Relaxed crystal structures

Pd4SnH2 (C2), relaxed in r2SCAN:
{"group": "C2", "cell": {"a": 15.157, "b": 4.012, "c": 5.737, "beta": 99.46}, "sites": [["Pd", "2a", 0, 0, 0], ["Pd", "2b", 0, 0.0059, 0.5], ["Pd", "4c", 0.0947, 0.5066, 0.2898], ["Pd", "4c", 0.1898, 0.006, 0.5952], ["Pd", "4c", 0.2, 0.0054, 0.0952], ["Sn", "4c", 0.1078, 0.5054, 0.8076], ["H", "4c", 0.0783, 0.974, 0.2852], ["H", "4c", 0.2064, 0.3069, 0.3391]]}

Hf3VPd4Sn4 (P-43m), relaxed in r2SCAN:
{"group": "P-43m", "cell": {"a": 6.289}, "sites": [["V", "1a", 0, 0, 0], ["Hf", "3c", 0, 0.5, 0.5], ["Sn", "1b", 0.5, 0.5, 0.5], ["Sn", "3d", 0.5, 0, 0], ["Pd", "4e", 0.2484, 0.2484, 0.2484]]}

Hf4CoPd5Sn4 (P-42m), relaxed in r2SCAN:
{"group": "P-42m", "cell": {"a": 6.398, "c": 6.476}, "sites": [["Co", "1a", 0, 0, 0], ["Pd", "1d", 0.5, 0.5, 0], ["Pd", "2e", 0.5, 0, 0], ["Pd", "1c", 0, 0, 0.5], ["Pd", "1b", 0.5, 0.5, 0.5], ["Hf", "4n", 0.2472, 0.2472, 0.2556], ["Sn", "4n", 0.2487, 0.2487, 0.7446]]}

Hf8CoPd9Sn8 (F-43m), relaxed in r2SCAN:
{"group": "F-43m", "cell": {"a": 12.755}, "sites": [["Co", "4a", 0, 0, 0], ["Pd", "4b", 0.5, 0.5, 0.5], ["Pd", "4c", 0.25, 0.25, 0.25], ["Pd", "4d", 0.75, 0.75, 0.75], ["Pd", "24f", 0.2483, 0, 0], ["Hf", "16e", 0.126, 0.126, 0.126], ["Hf", "16e", 0.6268, 0.6268, 0.6268], ["Sn", "16e", 0.8744, 0.8744, 0.8744], ["Sn", "16e", 0.3731, 0.3731, 0.3731]]}

ScHf7NiPd9Sn8 (R3m), relaxed in r2SCAN:
{"group": "R3m", "cell": {"a": 9.014, "c": 22.113}, "sites": [["Ni", "3a", 0, 0, -0.0077], ["Pd", "3a", 0, 0, 0.4995], ["Pd", "3a", 0, 0, 0.2511], ["Pd", "3a", 0, 0, 0.7491], ["Pd", "9b", 0.1694, 0.8306, 0.0833], ["Pd", "9b", 0.8333, 0.1667, 0.9169], ["Sc", "3a", 0, 0, 0.1253], ["Hf", "9b", 0.167, 0.833, 0.9588], ["Hf", "3a", 0, 0, 0.627], ["Hf", "9b", 0.1697, 0.8303, 0.4575], ["Sn", "3a", 0, 0, 0.8735], ["Sn", "9b", 0.8347, 0.1653, 0.042], ["Sn", "3a", 0, 0, 0.3724], ["Sn", "9b", 0.8297, 0.1703, 0.5425]]}

Sc3Co2Pd4Sn3 (I4/mmm), relaxed in r2SCAN:
{"group": "I4/mmm", "cell": {"a": 4.536, "c": 19.51}, "sites": [["Sc", "2a", 0, 0, 0], ["Sn", "2b", 0, 0, 0.5], ["Pd", "8g", 0, 0.5, 0.0865], ["Sn", "4e", 0, 0, 0.1737], ["Sc", "4e", 0, 0, 0.3286], ["Co", "4d", 0, 0.5, 0.25]]}

Sc3Co2Pd4Sn3 (I4/mmm), relaxed in LDA:
{"group": "I4/mmm", "cell": {"a": 4.358, "c": 19.824}, "sites": [["Sc", "2a", 0, 0, 0], ["Sn", "2b", 0, 0, 0.5], ["Pd", "8g", 0, 0.5, 0.0878], ["Sn", "4e", 0, 0, 0.1749], ["Sc", "4e", 0, 0, 0.3264], ["Co", "4d", 0, 0.5, 0.25]]}

Hf7VPd8InSn7 (F-43m), relaxed in r2SCAN:
{"group": "F-43m", "cell": {"a": 12.606}, "sites": [["V", "4a", 0, 0, 0], ["Hf", "4b", 0.5, 0.5, 0.5], ["Hf", "24g", -0.0023, 0.25, 0.25], ["Sn", "24f", 0.2481, 0, 0], ["Sn", "4c", 0.25, 0.25, 0.25], ["In", "4d", 0.75, 0.75, 0.75], ["Pd", "16e", 0.1232, 0.1232, 0.1232], ["Pd", "16e", 0.6241, 0.6241, 0.6241]]}

VPd6Sn (P4/mmm), relaxed in r2SCAN:
{"group": "P4/mmm", "cell": {"a": 3.943, "c": 7.871}, "sites": [["V", "1a", 0, 0, 0], ["Sn", "1b", 0, 0, 0.5], ["Pd", "1c", 0.5, 0.5, 0], ["Pd", "1d", 0.5, 0.5, 0.5], ["Pd", "4i", 0, 0.5, 0.2408]]}

NiPd6Sn (P4/mmm), relaxed in PBEsol:
{"group": "P4/mmm", "cell": {"a": 3.948, "c": 7.529}, "sites": [["Pd", "1a", 0, 0, 0], ["Sn", "1b", 0, 0, 0.5], ["Ni", "1c", 0.5, 0.5, 0], ["Pd", "1d", 0.5, 0.5, 0.5], ["Pd", "4i", 0, 0.5, 0.24]]}

Ni2Pd11Sn3 (P4/mmm), relaxed in r2SCAN:
{"group": "P4/mmm", "cell": {"a": 4, "c": 15.272}, "sites": [["Ni", "1a", 0, 0, 0], ["Ni", "1c", 0.5, 0.5, 0], ["Pd", "4i", 0, 0.5, 0.1066], ["Sn", "2g", 0, 0, 0.2374], ["Pd", "2h", 0.5, 0.5, 0.2383], ["Pd", "4i", 0, 0.5, 0.3688], ["Sn", "1b", 0, 0, 0.5], ["Pd", "1d", 0.5, 0.5, 0.5]]}

Ni4Pd13Sn3 (P4/mmm), relaxed in PBEsol:
{"group": "P4/mmm", "cell": {"a": 3.944, "c": 18.586}, "sites": [["Pd", "2f", 0, 0.5, 0], ["Ni", "2g", 0, 0, 0.0875], ["Ni", "2h", 0.5, 0.5, 0.0883], ["Pd", "4i", 0, 0.5, 0.1774], ["Sn", "2g", 0, 0, 0.2841], ["Pd", "2h", 0.5, 0.5, 0.2848], ["Pd", "4i", 0, 0.5, 0.3921], ["Sn", "1b", 0, 0, 0.5], ["Pd", "1d", 0.5, 0.5, 0.5]]}

Ni2Pd11Sn3 (P4/mmm), relaxed in PBEsol:
{"group": "P4/mmm", "cell": {"a": 3.969, "c": 15.151}, "sites": [["Ni", "1a", 0, 0, 0], ["Ni", "1c", 0.5, 0.5, 0], ["Pd", "4i", 0, 0.5, 0.1076], ["Sn", "2g", 0, 0, 0.2373], ["Pd", "2h", 0.5, 0.5, 0.2379], ["Pd", "4i", 0, 0.5, 0.3685], ["Sn", "1b", 0, 0, 0.5], ["Pd", "1d", 0.5, 0.5, 0.5]]}

Ni4Pd13Sn3 (Imma), relaxed in r2SCAN:
{"group": "Imma", "cell": {"a": 5.633, "b": 37.391, "c": 5.632}, "sites": [["Ni", "8h", 0, 0.0446, 0.0111], ["Ni", "8h", 0, 0.0443, 0.4894], ["Pd", "4e", 0, 0.25, 0.0033], ["Pd", "8g", 0.25, 0.0892, 0.25], ["Pd", "8g", 0.25, 0.1957, 0.25], ["Pd", "8g", 0.25, 0.5024, 0.25], ["Pd", "8g", 0.25, 0.5884, 0.25], ["Pd", "8g", 0.25, 0.6966, 0.25], ["Pd", "8h", 0, 0.1425, 0.9984], ["Sn", "4e", 0, 0.25, 0.4988], ["Sn", "8h", 0, 0.1424, 0.5038]]}

Ni4Pd13Sn3 (P4mm), relaxed in r2SCAN:
{"group": "P4mm", "cell": {"a": 3.981, "c": 18.602}, "sites": [["Ni", "2c", 0.5, 0, 0], ["Ni", "1a", 0, 0, 0.071], ["Ni", "1b", 0.5, 0.5, 0.0704], ["Pd", "2c", 0.5, 0, 0.1608], ["Sn", "1a", 0, 0, 0.2685], ["Pd", "1b", 0.5, 0.5, 0.2686], ["Pd", "2c", 0.5, 0, 0.3763], ["Sn", "1a", 0, 0, 0.4852], ["Pd", "1b", 0.5, 0.5, 0.4844], ["Pd", "2c", 0.5, 0, 0.5928], ["Sn", "1a", 0, 0, 0.702], ["Pd", "1b", 0.5, 0.5, 0.6999], ["Pd", "2c", 0.5, 0, 0.8063], ["Pd", "1a", 0, 0, 0.9117], ["Pd", "1b", 0.5, 0.5, 0.9118]]}

Ni4Pd13Sn3 (Pmm2), relaxed in r2SCAN:
{"group": "Pmm2", "cell": {"a": 3.988, "b": 3.997, "c": 18.486}, "sites": [["Ni", "1b", 0, 0.5, -0.0005], ["Ni", "1c", 0.5, 0, 0], ["Ni", "1a", 0, 0, 0.0708], ["Ni", "1d", 0.5, 0.5, 0.0702], ["Pd", "1b", 0, 0.5, 0.1605], ["Pd", "1c", 0.5, 0, 0.1608], ["Sn", "1a", 0, 0, 0.269], ["Pd", "1d", 0.5, 0.5, 0.2686], ["Pd", "1b", 0, 0.5, 0.377], ["Pd", "1c", 0.5, 0, 0.3766], ["Sn", "1a", 0, 0, 0.4869], ["Pd", "1d", 0.5, 0.5, 0.4841], ["Pd", "1b", 0, 0.5, 0.5908], ["Pd", "1c", 0.5, 0, 0.5912], ["Pd", "1a", 0, 0, 0.6968], ["Pd", "1d", 0.5, 0.5, 0.6966], ["Sn", "1b", 0, 0.5, 0.8008], ["Pd", "1c", 0.5, 0, 0.8031], ["Pd", "1a", 0, 0, 0.9098], ["Pd", "1d", 0.5, 0.5, 0.91]]}
